Relaxed structures: Fd-3m YIr2(100) on R-3m SnSb2Te4(0001)

3 cells of YIr2(100) on 5 of SnSb2Te4(0001), with [001] along [10-10]; the film is strained by −0.1% and −3.9% in the plane and +2.6% along its normal. The learned potential PET-MAD placed the film on the substrate, for up to three pairs of terminations. DFT then relaxed up to 6 Å on each side of the interface, with the rest of the substrate held and the rest of the film rigid, and the same atoms of each slab alone.

The interface (42 Ir, 20 Sb, 10 Sn, 40 Te and 21 Y atoms), relaxed in r2SCAN+rVV10:
133
Lattice="0 7.5049 0 -10.8323 -3.7524 0 0 0 53.76" pbc="T T F"
Te -8.664 -2.498 6.98
Te -10.831 1.255 6.98
Te -6.498 1.255 6.98
Te -2.165 1.255 6.98
Te -4.331 5.007 6.98
Sb -10.828 -3.746 8.645
Sb -8.662 0.007 8.645
Sb -4.329 0.007 8.645
Sb -6.495 3.759 8.645
Sb -2.162 3.759 8.645
Te -6.501 -1.249 10.628
Te -8.668 2.504 10.628
Te -4.335 2.504 10.628
Te -0.002 2.504 10.628
Te -2.168 6.256 10.628
Sn -8.666 -2.502 12.501
Sn -6.499 1.251 12.501
Sn -2.167 1.251 12.501
Sn -4.333 5.003 12.501
Sn 0 5.003 12.501
Te -8.666 0 14.382
Te -4.333 0 14.382
Te 0 0 14.382
Te -6.499 3.752 14.382
Te -2.167 3.752 14.382
Sb -6.499 -1.251 16.357
Sb -8.666 2.502 16.357
Sb -4.333 2.502 16.357
Sb 0 2.502 16.357
Sb -2.167 6.254 16.357
Te -8.666 -2.502 18.015
Te -6.499 1.251 18.015
Te -2.167 1.251 18.015
Te -4.333 5.003 18.015
Te 0 5.003 18.015
Te -8.666 0 21.091
Te -4.333 0 21.091
Te 0 0 21.091
Te -6.499 3.752 21.091
Te -2.167 3.752 21.091
Sb -6.499 -1.251 22.749
Sb -8.666 2.502 22.749
Sb -4.333 2.502 22.749
Sb 0 2.502 22.749
Sb -2.167 6.254 22.749
Te -8.666 -2.502 24.724
Te -6.499 1.251 24.724
Te -2.167 1.251 24.724
Te -4.333 5.003 24.724
Te 0 5.003 24.724
Sn -8.666 0 26.605
Sn -4.333 0 26.605
Sn 0 0 26.605
Sn -6.499 3.752 26.605
Sn -2.167 3.752 26.605
Te -6.452 -1.249 28.348
Te -0.009 2.49 28.279
Te -4.338 2.498 28.444
Te -2.132 6.251 28.358
Te -8.663 2.525 28.473
Sb -6.464 1.285 29.945
Sb -0.711 1.265 30.864
Sb -8.594 -2.151 31.06
Sb -2.647 4.836 31.165
Te -3.856 0.023 31.534
Sb -10.688 0.264 31.461
Te -6.314 3.62 32.008
Te -7.027 -0.227 33.21
Te -10.228 3.249 33.428
Te -2.878 2.909 33.559
Ir -8.156 -2.543 33.713
Ir -1.045 4.916 33.728
Ir -4.809 1.058 33.83
Y -10.78 -1.39 34.435
Y -3.735 5.971 34.384
Y -7.326 2.335 34.653
Ir -8.22 -0.559 35.606
Ir -4.6 3.261 35.566
Ir -1.009 6.987 35.575
Ir -2.862 1.232 35.729
Ir -10.091 1.3 35.74
Ir -6.495 5.02 35.798
Y -1.923 4.109 36.535
Y -5.516 0.312 36.56
Y -9.184 4.141 36.599
Ir -9.992 -0.591 37.519
Ir -2.754 -0.634 37.514
Ir -8.166 1.301 37.525
Ir -0.99 1.341 37.52
Ir -6.371 3.157 37.542
Ir -4.547 5.038 37.546
Y -7.297 -1.522 38.502
Y -3.692 2.216 38.459
Y -0.085 5.975 38.475
Ir -9.99 -2.463 39.478
Ir -4.564 -0.582 39.458
Ir -6.374 1.29 39.482
Ir -8.182 3.168 39.455
Ir -0.96 3.167 39.454
Ir -2.761 5.042 39.49
Y -9.071 0.347 40.419
Y -1.849 0.347 40.419
Y -5.46 4.099 40.419
Ir -8.169 -2.468 41.382
Ir -6.363 -0.591 41.383
Ir -4.558 1.285 41.382
Ir -9.974 3.161 41.383
Ir -2.752 3.161 41.383
Ir -0.947 5.037 41.382
Y -7.287 2.241 42.344
Y -0.066 2.241 42.344
Y -3.676 5.994 42.344
Ir -9.963 1.292 43.319
Ir -2.742 1.292 43.319
Ir -6.352 5.045 43.319
Ir -8.162 -0.621 43.354
Ir -4.551 3.131 43.354
Ir -0.94 6.884 43.354
Y -5.535 0.399 44.251
Y -9.146 4.151 44.251
Y -1.925 4.151 44.251
Ir -10.054 -0.554 45.178
Ir -2.832 -0.554 45.178
Ir -8.178 1.319 45.205
Ir -0.957 1.319 45.205
Ir -6.443 3.199 45.178
Ir -4.567 5.071 45.205
Y -7.383 -1.454 46.252
Y -3.772 2.298 46.252
Y -0.162 6.051 46.252
Ir -4.813 -0.398 46.79
Ir -8.424 3.354 46.79
Ir -1.202 3.354 46.79

The strained slab of Fd-3m YIr2(100) alone (42 Ir and 21 Y atoms), relaxed in r2SCAN+rVV10:
63
Lattice="0 7.5049 0 -10.8323 -3.7524 0 0 0 25.92" pbc="T T F"
Ir -8.431 -2.643 6.617
Ir -4.82 1.109 6.617
Ir -1.209 4.862 6.617
Y -7.424 2.124 7.128
Y -0.203 2.124 7.128
Y -3.814 5.876 7.128
Ir -8.197 -0.625 8.203
Ir -10.076 1.243 8.231
Ir -2.854 1.243 8.231
Ir -4.586 3.127 8.203
Ir -6.465 4.996 8.23
Ir -0.975 6.879 8.203
Y -5.564 0.283 9.115
Y -9.175 4.035 9.115
Y -1.953 4.035 9.115
Ir -10.008 -0.624 10.047
Ir -2.786 -0.624 10.047
Ir -8.189 1.303 10.048
Ir -0.968 1.303 10.048
Ir -6.397 3.129 10.047
Ir -4.578 5.056 10.048
Y -7.313 -1.563 11.037
Y -3.702 2.189 11.037
Y -0.091 5.942 11.037
Ir -10.005 -2.485 12.012
Ir -4.582 -0.595 12.005
Ir -6.394 1.268 12.012
Ir -8.193 3.157 12.006
Ir -0.972 3.157 12.006
Ir -2.783 5.02 12.012
Y -9.092 0.333 12.961
Y -1.87 0.333 12.961
Y -5.481 4.085 12.961
Ir -8.19 -2.482 13.923
Ir -6.384 -0.605 13.925
Ir -4.579 1.271 13.923
Ir -9.995 3.147 13.925
Ir -2.773 3.147 13.925
Ir -0.968 5.023 13.923
Y -7.308 2.227 14.885
Y -0.087 2.227 14.885
Y -3.697 5.979 14.885
Ir -8.183 -0.635 15.895
Ir -9.984 1.278 15.86
Ir -2.763 1.278 15.86
Ir -4.572 3.117 15.895
Ir -6.373 5.031 15.86
Ir -0.961 6.87 15.895
Y -5.556 0.385 16.793
Y -9.167 4.137 16.793
Y -1.945 4.137 16.793
Ir -10.075 -0.568 17.719
Ir -2.853 -0.568 17.719
Ir -8.199 1.305 17.746
Ir -0.978 1.305 17.746
Ir -6.464 3.185 17.719
Ir -4.588 5.057 17.746
Y -7.404 -1.468 18.793
Y -3.793 2.284 18.793
Y -0.183 6.037 18.793
Ir -4.834 -0.412 19.331
Ir -8.445 3.34 19.331
Ir -1.223 3.34 19.331

The interface (42 Ir, 20 Sb, 10 Sn, 40 Te and 21 Y atoms), relaxed in r2SCAN+rVV10:
133
Lattice="0 7.5049 0 -10.8323 -3.7524 0 0 0 53.76" pbc="T T F"
Te -8.664 -2.498 7.109
Te -10.831 1.255 7.109
Te -6.498 1.255 7.109
Te -2.165 1.255 7.109
Te -4.331 5.007 7.109
Sb -10.828 -3.746 8.774
Sb -8.662 0.007 8.774
Sb -4.329 0.007 8.774
Sb -6.495 3.759 8.774
Sb -2.162 3.759 8.774
Te -6.501 -1.249 10.757
Te -8.668 2.504 10.757
Te -4.335 2.504 10.757
Te -0.002 2.504 10.757
Te -2.168 6.256 10.757
Sn -8.666 -2.502 12.63
Sn -6.499 1.251 12.63
Sn -2.167 1.251 12.63
Sn -4.333 5.003 12.63
Sn 0 5.003 12.63
Te -8.666 0 14.511
Te -4.333 0 14.511
Te 0 0 14.511
Te -6.499 3.752 14.511
Te -2.167 3.752 14.511
Sb -6.499 -1.251 16.486
Sb -8.666 2.502 16.486
Sb -4.333 2.502 16.486
Sb 0 2.502 16.486
Sb -2.167 6.254 16.486
Te -8.666 -2.502 18.144
Te -6.499 1.251 18.144
Te -2.167 1.251 18.144
Te -4.333 5.003 18.144
Te 0 5.003 18.144
Te -8.666 0 21.22
Te -4.333 0 21.22
Te 0 0 21.22
Te -6.499 3.752 21.22
Te -2.167 3.752 21.22
Sb -6.499 -1.251 22.878
Sb -8.666 2.502 22.878
Sb -4.333 2.502 22.878
Sb 0 2.502 22.878
Sb -2.167 6.254 22.878
Te -8.666 -2.502 24.853
Te -6.499 1.251 24.853
Te -2.167 1.251 24.853
Te -4.333 5.003 24.853
Te 0 5.003 24.853
Sn -8.666 0 26.733
Sn -4.333 0 26.733
Sn 0 0 26.733
Sn -6.499 3.752 26.733
Sn -2.167 3.752 26.733
Te -0.004 2.545 28.528
Te -4.337 2.614 28.508
Te -6.509 -1.272 28.595
Te -2.147 6.241 28.598
Te -8.623 2.439 28.653
Sb -9.119 -2.682 30.229
Sb -6.731 1.383 30.65
Sb -4.308 4.913 30.575
Sb -2.8 1.237 31.146
Sb -0.578 6.993 31.145
Te -2.069 3.755 32.207
Te -8.721 0.61 32.631
Te -6.176 3.433 32.598
Te -4.703 -0.807 33.259
Te -10.243 -2.702 33.446
Y -0.379 5.673 34.124
Y -3.828 2.051 34.168
Y -7.501 -1.715 34.265
Ir -8.41 1.084 35.228
Ir -6.687 2.954 35.326
Ir -4.801 4.863 35.326
Ir -3.045 -0.757 35.368
Ir -10.399 -0.707 35.403
Ir -1.183 1.075 35.392
Y -5.731 0.199 36.315
Y -9.338 3.872 36.32
Y -2.149 3.951 36.371
Ir -8.431 -0.734 37.14
Ir -3.013 1.146 37.189
Ir -10.196 1.194 37.159
Ir -4.852 2.969 37.156
Ir -6.64 4.861 37.168
Ir -1.258 6.71 37.214
Y -7.527 2.059 38.211
Y -0.307 2.068 38.176
Y -3.939 5.812 38.183
Ir -8.453 -2.608 39.095
Ir -6.627 -0.755 39.098
Ir -4.818 1.135 39.141
Ir -10.241 3.002 39.142
Ir -3.044 3.008 39.13
Ir -1.188 4.866 39.127
Y -9.339 0.19 40.08
Y -2.118 0.19 40.08
Y -5.728 3.942 40.08
Ir -10.242 -2.624 41.044
Ir -4.826 -0.748 41.042
Ir -6.632 1.128 41.044
Ir -8.437 3.005 41.042
Ir -1.215 3.005 41.042
Ir -3.021 4.88 41.044
Y -7.531 -1.685 42.029
Y -3.921 2.068 42.029
Y -0.31 5.82 42.029
Ir -10.248 -0.767 42.983
Ir -3.026 -0.767 42.983
Ir -8.419 1.153 42.995
Ir -1.198 1.153 42.995
Ir -6.637 2.985 42.983
Ir -4.809 4.905 42.995
Y -5.722 0.193 43.995
Y -9.333 3.945 43.995
Y -2.111 3.945 43.995
Ir -8.439 -0.721 44.872
Ir -10.229 1.095 44.881
Ir -3.008 1.095 44.881
Ir -4.828 3.031 44.872
Ir -6.618 4.848 44.881
Ir -1.217 6.784 44.872
Y -7.529 2.071 46.086
Y -0.307 2.071 46.086
Y -3.918 5.823 46.086
Ir -8.455 -2.638 46.695
Ir -6.603 -0.733 46.677
Ir -4.845 1.114 46.695
Ir -10.214 3.02 46.677
Ir -2.992 3.02 46.677
Ir -1.234 4.867 46.695

The strained slab of Fd-3m YIr2(100) alone (42 Ir and 21 Y atoms), relaxed in r2SCAN+rVV10:
63
Lattice="0 7.5049 0 -10.8323 -3.7524 0 0 0 25.6" pbc="T T F"
Y -7.525 -1.641 6.671
Y -3.914 2.112 6.671
Y -0.303 5.864 6.671
Ir -10.334 -0.698 7.558
Ir -3.113 -0.698 7.558
Ir -8.333 1.173 7.557
Ir -1.111 1.173 7.557
Ir -6.724 3.055 7.558
Ir -4.722 4.926 7.557
Y -5.722 0.238 8.639
Y -9.333 3.99 8.639
Y -2.111 3.99 8.639
Ir -8.468 -0.728 9.409
Ir -10.197 1.2 9.412
Ir -2.976 1.2 9.412
Ir -4.857 3.025 9.409
Ir -6.586 4.953 9.412
Ir -1.246 6.777 9.409
Y -7.527 2.114 10.456
Y -0.306 2.114 10.456
Y -3.917 5.866 10.456
Ir -8.409 -2.585 11.372
Ir -6.646 -0.69 11.37
Ir -4.798 1.167 11.372
Ir -10.256 3.063 11.37
Ir -3.035 3.063 11.37
Ir -1.187 4.919 11.372
Y -9.332 0.238 12.33
Y -2.111 0.238 12.33
Y -5.722 3.991 12.33
Ir -10.236 -2.576 13.294
Ir -4.819 -0.7 13.293
Ir -6.625 1.176 13.294
Ir -8.43 3.053 13.293
Ir -1.209 3.053 13.293
Ir -3.014 4.929 13.294
Y -7.525 -1.637 14.279
Y -3.914 2.116 14.279
Y -0.303 5.868 14.279
Ir -10.241 -0.719 15.233
Ir -3.019 -0.719 15.233
Ir -8.413 1.201 15.245
Ir -1.191 1.201 15.245
Ir -6.63 3.033 15.233
Ir -4.802 4.953 15.245
Y -5.715 0.241 16.246
Y -9.326 3.993 16.246
Y -2.105 3.993 16.246
Ir -8.432 -0.673 17.123
Ir -10.223 1.144 17.131
Ir -3.001 1.144 17.131
Ir -4.821 3.079 17.123
Ir -6.612 4.896 17.131
Ir -1.211 6.832 17.123
Y -7.522 2.119 18.337
Y -0.3 2.119 18.337
Y -3.911 5.871 18.337
Ir -8.449 -2.59 18.945
Ir -6.596 -0.685 18.928
Ir -4.838 1.162 18.945
Ir -10.207 3.068 18.928
Ir -2.986 3.068 18.928
Ir -1.227 4.915 18.945

The interface (42 Ir, 20 Sb, 10 Sn, 40 Te and 21 Y atoms), relaxed in r2SCAN+rVV10:
133
Lattice="0 7.5049 0 -10.8323 -3.7524 0 0 0 53.76" pbc="T T F"
Te -8.664 -2.498 7.04
Te -10.831 1.255 7.04
Te -6.498 1.255 7.04
Te -2.165 1.255 7.04
Te -4.331 5.007 7.04
Sb -10.828 -3.746 8.705
Sb -8.662 0.007 8.705
Sb -4.329 0.007 8.705
Sb -6.495 3.759 8.705
Sb -2.162 3.759 8.705
Te -6.501 -1.249 10.688
Te -8.668 2.504 10.688
Te -4.335 2.504 10.688
Te -0.002 2.504 10.688
Te -2.168 6.256 10.688
Sn -8.666 -2.502 12.562
Sn -6.499 1.251 12.562
Sn -2.167 1.251 12.562
Sn -4.333 5.003 12.562
Sn 0 5.003 12.562
Te -8.666 0 14.442
Te -4.333 0 14.442
Te 0 0 14.442
Te -6.499 3.752 14.442
Te -2.167 3.752 14.442
Sb -6.499 -1.251 16.417
Sb -8.666 2.502 16.417
Sb -4.333 2.502 16.417
Sb 0 2.502 16.417
Sb -2.167 6.254 16.417
Te -8.666 -2.502 18.075
Te -6.499 1.251 18.075
Te -2.167 1.251 18.075
Te -4.333 5.003 18.075
Te 0 5.003 18.075
Te -8.666 0 21.151
Te -4.333 0 21.151
Te 0 0 21.151
Te -6.499 3.752 21.151
Te -2.167 3.752 21.151
Sb -6.499 -1.251 22.809
Sb -8.666 2.502 22.809
Sb -4.333 2.502 22.809
Sb 0 2.502 22.809
Sb -2.167 6.254 22.809
Te -8.666 -2.502 24.784
Te -6.499 1.251 24.784
Te -2.167 1.251 24.784
Te -4.333 5.003 24.784
Te 0 5.003 24.784
Sn -8.666 0 26.665
Sn -4.333 0 26.665
Sn 0 0 26.665
Sn -6.499 3.752 26.665
Sn -2.167 3.752 26.665
Te -10.83 -1.255 28.41
Te -6.569 -1.272 28.438
Te -8.707 2.447 28.564
Te -4.316 2.563 28.571
Te -2.131 6.288 28.732
Sb -6.59 1.218 30.164
Sb -4.343 5.155 30.417
Sb -1.975 1.383 30.473
Sb -8.882 -2.513 30.633
Te -6.841 3.531 32.086
Sb -0.279 4.078 32.123
Te -4.164 0.196 32.18
Te -8.054 -0.251 32.372
Te -0.268 0.368 32.661
Te -3.253 3.974 32.886
Ir -0.62 2.434 34.245
Ir -4.14 -1.39 34.335
Ir -9.672 0.724 34.333
Ir -7.78 2.443 34.321
Ir -2.486 0.627 34.399
Ir -6.086 4.417 34.45
Y -8.759 -2.165 34.916
Y -5.144 1.563 34.959
Y -1.442 5.416 35.019
Ir -5.993 -1.155 36.156
Ir -7.797 0.615 36.194
Ir -0.588 0.623 36.234
Ir -9.641 2.543 36.18
Ir -2.411 2.556 36.153
Ir -4.204 4.363 36.254
Y -10.526 -0.301 37.011
Y -6.935 3.46 37.042
Y -3.302 -0.298 37.069
Ir -9.601 -3.074 38.093
Ir -7.805 -1.245 38.077
Ir -5.992 0.671 38.102
Ir -4.17 2.476 38.1
Ir -2.366 4.412 38.097
Ir -0.571 6.247 38.103
Y -8.707 1.574 39.003
Y -1.476 1.586 39.008
Y -5.099 5.327 39
Ir -9.595 -1.239 40.016
Ir -4.179 0.638 40.015
Ir -5.984 2.514 40.016
Ir -7.789 4.39 40.015
Ir -0.568 4.39 40.015
Ir -2.373 6.266 40.016
Y -6.886 -0.301 40.98
Y -10.497 3.452 40.98
Y -3.275 3.452 40.98
Ir -4.193 -1.232 41.954
Ir -9.575 0.632 41.95
Ir -2.354 0.632 41.95
Ir -7.804 2.52 41.954
Ir -0.582 2.52 41.954
Ir -5.965 4.385 41.95
Y -8.69 -2.179 42.849
Y -5.079 1.574 42.849
Y -1.469 5.326 42.849
Ir -6.016 -1.264 43.907
Ir -7.751 0.661 43.902
Ir -0.529 0.661 43.902
Ir -9.627 2.489 43.907
Ir -2.405 2.489 43.907
Ir -4.14 4.413 43.902
Y -10.492 -0.301 44.685
Y -3.271 -0.301 44.685
Y -6.881 3.451 44.685
Ir -9.499 -3.108 45.789
Ir -7.88 -1.248 45.793
Ir -5.888 0.645 45.789
Ir -4.269 2.505 45.793
Ir -2.278 4.397 45.789
Ir -0.658 6.257 45.793
Y -8.686 1.573 46.659
Y -1.465 1.573 46.659
Y -5.076 5.325 46.659

The strained slab of Fd-3m YIr2(100) alone (42 Ir and 21 Y atoms), relaxed in r2SCAN+rVV10:
63
Lattice="0 7.5049 0 -10.8323 -3.7524 0 0 0 25.6" pbc="T T F"
Ir -4.229 -1.267 6.674
Ir -9.708 0.61 6.677
Ir -2.486 0.61 6.677
Ir -7.84 2.486 6.674
Ir -0.619 2.486 6.674
Ir -6.097 4.363 6.677
Y -8.774 -2.204 7.279
Y -5.164 1.548 7.279
Y -1.553 5.3 7.279
Ir -6.07 -1.247 8.498
Ir -7.869 0.583 8.494
Ir -0.648 0.583 8.494
Ir -9.681 2.506 8.498
Ir -2.459 2.506 8.498
Ir -4.258 4.335 8.494
Y -10.581 -0.33 9.347
Y -3.36 -0.33 9.347
Y -6.97 3.422 9.347
Ir -9.655 -3.11 10.343
Ir -7.896 -1.299 10.345
Ir -6.045 0.642 10.343
Ir -4.285 2.453 10.345
Ir -2.434 4.395 10.343
Ir -0.674 6.206 10.345
Y -8.776 1.546 11.304
Y -1.554 1.546 11.304
Y -5.165 5.299 11.304
Ir -9.68 -1.269 12.304
Ir -4.264 0.608 12.303
Ir -6.069 2.484 12.304
Ir -7.875 4.36 12.303
Ir -0.653 4.36 12.303
Ir -2.458 6.236 12.304
Y -6.971 -0.33 13.267
Y -10.582 3.422 13.267
Y -3.36 3.422 13.267
Ir -4.278 -1.262 14.242
Ir -9.66 0.603 14.238
Ir -2.439 0.603 14.238
Ir -7.889 2.491 14.242
Ir -0.667 2.491 14.242
Ir -6.05 4.355 14.238
Y -8.775 -2.209 15.137
Y -5.164 1.544 15.137
Y -1.554 5.296 15.137
Ir -6.101 -1.294 16.194
Ir -7.836 0.631 16.19
Ir -0.614 0.631 16.19
Ir -9.712 2.459 16.194
Ir -2.49 2.459 16.194
Ir -4.225 4.384 16.19
Y -10.577 -0.331 16.973
Y -3.356 -0.331 16.973
Y -6.967 3.422 16.973
Ir -9.584 -3.138 18.076
Ir -7.965 -1.278 18.081
Ir -5.973 0.615 18.076
Ir -4.354 2.475 18.081
Ir -2.363 4.367 18.076
Ir -0.743 6.227 18.081
Y -8.771 1.543 18.946
Y -1.55 1.543 18.946
Y -5.161 5.296 18.946
